Relaxed point defects in Cu2HgSnSe3S (Cm)

Each is one defect in a periodic cell, named by the atoms that it adds and removes. Nearby atoms may have rearranged, and its site needn't be the most stable one. Unless it was free, the lattice is the bulk crystal's, which may come from another functional.

One interstitial H atom (Cu12HHg6S6Se18Sn6, charge +1), loosely relaxed in HSE06:
49
Lattice="-4.0608 -8.1994 5.6756 4.0608 -8.1994 -5.6756 8.2161 -4.0997 5.6737" pbc="T T T"
S 4.006 -8.506 -4.202
Se 6.128 -10.346 -1.297
Se 2.016 -10.246 -1.286
Se 2.042 -6.211 -1.306
Cu 4.165 -14.226 0.039
Cu 4.076 -10.371 0.014
Cu 8.176 -10.136 0.031
Cu 4.074 -6.043 0.038
H -0.197 -15.555 0.774
Se 8.279 -12.315 1.147
S 4.022 -12.3 1.23
Se 0.06 -12.245 1.225
S -0.07 -8.207 1.241
Se 4.186 -8.209 1.157
S 8.099 -8.193 1.225
Se 0.125 -4.133 1.156
S 4.032 -4.104 1.239
Sn 6.228 -16.37 2.722
Sn 2.117 -12.285 2.748
Hg 6.12 -12.276 2.734
Hg 2.038 -8.208 2.726
Sn 6.184 -8.201 2.747
Hg 10.144 -8.206 2.754
Sn 2.124 -4.119 2.755
Hg 2.365 -16.382 2.924
Sn 10.144 -12.342 2.865
Se 6.127 -18.384 4.3
Se 6.151 -14.402 4.333
Se 2.082 -10.311 4.348
Se -2.004 -10.186 4.348
Se 6.181 -10.181 4.346
Se -1.909 -6.227 4.33
Se 6.165 -6.207 4.334
Se 2.103 -6.1 4.346
Se 2.046 -14.25 4.374
Cu 8.27 -17.937 5.153
Cu 8.216 -6.13 5.604
Cu 4.115 -14.468 5.667
Cu 8.175 -14.218 5.676
Cu 0.038 -10.403 5.66
Cu 8.211 -10.393 5.679
Cu 4.134 -10.124 5.651
Cu 4.134 -6.288 5.671
Se 4.238 -12.292 6.807
Se 0.173 -8.218 6.793
S 4.086 -8.208 6.9
Hg 2.111 -12.332 8.367
Sn 6.22 -12.317 8.405
Hg 6.199 -8.207 8.369

One interstitial H atom (Cu12HHg6S6Se18Sn6, atomic moments summing to 0.7 μB), loosely relaxed in HSE06:
49
Lattice="-4.0608 -8.1994 5.6756 4.0608 -8.1994 -5.6756 8.2161 -4.0997 5.6737" pbc="T T T"
S 4.107 -8.545 -4.263
Se 6.123 -10.326 -1.309
Se 2.028 -10.271 -1.241
Se 2.052 -6.121 -1.188
Cu 4.169 -14.227 0.034
Cu 4.086 -10.381 0.023
Cu 8.165 -10.138 0.031
Cu 4.102 -6.021 0.065
H -0.112 -15.574 0.751
Se 8.186 -12.329 1.065
Se 0.028 -12.257 1.242
S 4.001 -12.314 1.246
S -0.087 -8.214 1.226
Se 4.183 -8.209 1.158
S 8.097 -8.194 1.223
Se 0.098 -4.125 1.172
S 4.043 -4.078 1.273
Sn 6.235 -16.364 2.725
Sn 2.091 -12.296 2.745
Hg 6.141 -12.28 2.69
Hg 2.012 -8.207 2.711
Sn 6.181 -8.211 2.744
Hg 10.118 -8.261 2.79
Sn 2.104 -4.101 2.755
Hg 2.291 -16.376 2.871
Sn 10.146 -12.293 2.858
Se 6.128 -18.367 4.312
Se 6.153 -14.397 4.331
Se 2.087 -10.312 4.337
Se -1.969 -10.197 4.324
Se 6.177 -10.193 4.339
Se -1.905 -6.222 4.322
Se 6.166 -6.22 4.337
Se 2.095 -6.107 4.318
Se 2.062 -14.255 4.378
Cu 8.279 -17.938 5.159
Cu 8.245 -6.158 5.555
Cu 4.125 -14.466 5.668
Cu 8.18 -14.235 5.669
Cu 0.05 -10.392 5.667
Cu 8.195 -10.383 5.692
Cu 4.136 -10.138 5.65
Cu 4.123 -6.303 5.663
Se 4.233 -12.298 6.82
Se 0.183 -8.211 6.806
S 4.089 -8.221 6.898
Hg 2.109 -12.321 8.393
Sn 6.224 -12.317 8.413
Hg 6.191 -8.153 8.409

One interstitial H atom (Cu12HHg6S6Se18Sn6, charge -1), loosely relaxed in HSE06:
49
Lattice="-4.0608 -8.1994 5.6756 4.0608 -8.1994 -5.6756 8.2161 -4.0997 5.6737" pbc="T T T"
S 4.026 -8.211 -4.355
Sn 2.086 -8.201 -2.879
Hg 6.15 -8.333 -2.796
Se 2.02 -6.207 -1.278
Se 6.241 -10.394 -1.24
Se 2.074 -10.164 -1.248
Cu 4.178 -14.29 -0.031
Cu 4.177 -10.367 0.004
Cu -0.002 -10.126 0.038
Cu 8.266 -10.133 0.041
Cu 4.102 -6.003 0.008
Cu 0.029 -14.49 0.08
Se 8.358 -12.337 1.149
Se 4.188 -8.188 1.142
Se 4.166 -16.424 1.194
Se 0.096 -12.303 1.199
S 3.99 -12.333 1.181
S 8.162 -8.178 1.245
S 4.058 -4.08 1.22
S -0.026 -8.205 1.29
Hg 6.129 -12.387 2.589
Sn 1.905 -4.096 2.59
Sn 6.2 -8.176 2.7
Sn 6.166 -16.419 2.765
Sn 2.127 -12.293 2.761
Hg 2.115 -8.057 2.831
Hg 10.167 -16.41 2.924
Se 6.108 -10.273 4.177
Se 6.129 -6.107 4.2
Se 6.19 -14.406 4.33
Se 2.086 -14.285 4.341
Se 2.071 -10.287 4.322
Se 6.237 -18.394 4.365
Se -2.039 -10.164 4.382
Se -1.988 -6.262 4.421
Se 2.181 -6.018 4.413
Cu 8.129 -10.472 5.608
Cu 4.127 -10.105 5.624
Cu 8.142 -5.928 5.613
Cu 4.137 -14.459 5.661
Cu 0.031 -10.372 5.672
H 6.347 -8.185 5.742
Cu 4.197 -6.344 5.701
Se 7.638 -8.203 6.463
Se 4.289 -12.274 6.803
S 4.031 -8.242 6.971
Hg 2.055 -12.185 8.267
Sn 6.244 -12.293 8.428
Hg 6.174 -16.386 8.465

One interstitial H atom (Cu12HHg6S6Se18Sn6, charge -3), relaxed in HSE06:
49
Lattice="-4.0608 -8.1994 5.6756 4.0608 -8.1994 -5.6756 8.2161 -4.0997 5.6737" pbc="T T T"
S 4.039 -8.164 -4.273
Sn 2.048 -8.167 -2.843
Hg 6.137 -8.308 -2.741
Se 2.11 -10.188 -1.275
Se 6.262 -10.406 -1.228
Se 2.019 -6.169 -1.246
Cu 4.163 -14.335 -0.028
Cu 4.198 -10.328 0.04
Cu 8.347 -10.173 -0.026
Cu 0.046 -10.14 0.046
Cu 4.115 -6.023 0.037
Cu 0.048 -14.467 0.097
S 8.274 -8.167 1.03
S 3.946 -12.344 1.137
Se 4.204 -8.182 1.144
Se 4.166 -16.428 1.242
Se 0.068 -12.297 1.248
Se 8.342 -12.309 1.157
S 3.983 -4.07 1.205
S -0.027 -8.249 1.36
Hg 6.088 -12.335 2.527
Sn 1.837 -4.094 2.603
Sn 6.196 -16.424 2.804
Hg 10.153 -16.404 2.845
Sn 2.113 -12.274 2.757
Hg 10.053 -8.197 2.754
Hg 2.194 -8.051 2.779
Sn 6.345 -8.177 2.855
Se 6.309 -18.444 4.307
Se 6.283 -14.365 4.267
Se 6.087 -10.525 4.324
Se 2.049 -10.276 4.324
Se 2.113 -14.246 4.363
Se -2.052 -10.192 4.415
Se -1.991 -6.249 4.39
Se 2.155 -6.029 4.416
Se 6.119 -5.862 4.373
Cu 4.229 -14.402 5.578
Cu 8.119 -10.543 5.626
Cu 4.108 -10.146 5.617
H 6.337 -8.203 5.592
Cu 0.023 -10.349 5.68
Cu 4.179 -6.323 5.7
Cu 8.14 -5.86 5.651
Se 7.616 -8.21 6.369
Se 4.239 -12.305 6.829
S 4.002 -8.252 6.919
Hg 1.99 -12.27 8.227
Sn 6.2 -12.332 8.446

One interstitial H atom (Cu12HHg6S6Se18Sn6, charge -2, atomic moments summing to 0.7 μB), loosely relaxed in HSE06:
49
Lattice="-4.0608 -8.1994 5.6756 4.0608 -8.1994 -5.6756 8.2161 -4.0997 5.6737" pbc="T T T"
S 4.023 -8.202 -4.333
Sn 2.071 -8.19 -2.858
Hg 6.135 -8.33 -2.789
Se 2.027 -6.185 -1.258
Se 6.253 -10.397 -1.236
Se 2.094 -10.178 -1.246
Cu 4.186 -14.303 -0.026
Cu 4.191 -10.358 0.018
Cu 0.017 -10.129 0.036
Cu 8.292 -10.143 0.033
Cu 4.111 -6.007 0.02
Cu 0.045 -14.488 0.084
Se 8.356 -12.335 1.144
Se 4.178 -8.185 1.134
Se 4.16 -16.427 1.202
Se 0.082 -12.303 1.216
S 3.977 -12.339 1.168
S 8.18 -8.169 1.194
S 4.035 -4.077 1.221
S -0.041 -8.215 1.303
Hg 6.123 -12.381 2.578
Sn 1.882 -4.094 2.598
Sn 6.221 -8.172 2.733
Sn 6.174 -16.422 2.777
Sn 2.118 -12.289 2.755
Hg 10.175 -8.192 2.789
Hg 2.116 -8.05 2.8
Hg 10.143 -16.409 2.911
Se 6.115 -10.337 4.202
Se 6.146 -6.041 4.238
Se 6.218 -14.392 4.321
Se 2.096 -14.277 4.343
Se 2.069 -10.282 4.314
Se 6.259 -18.414 4.361
Se -2.032 -10.183 4.399
Se -1.977 -6.252 4.419
Se 2.184 -6.019 4.411
Cu 4.162 -14.439 5.64
Cu 8.125 -10.488 5.606
Cu 4.131 -10.117 5.604
Cu 8.149 -5.915 5.62
Cu 0.037 -10.367 5.678
H 6.336 -8.19 5.719
Cu 4.21 -6.336 5.692
Se 7.626 -8.206 6.443
Se 4.267 -12.276 6.799
S 4.021 -8.247 6.943
Hg 2.038 -12.201 8.264
Sn 6.22 -12.306 8.441
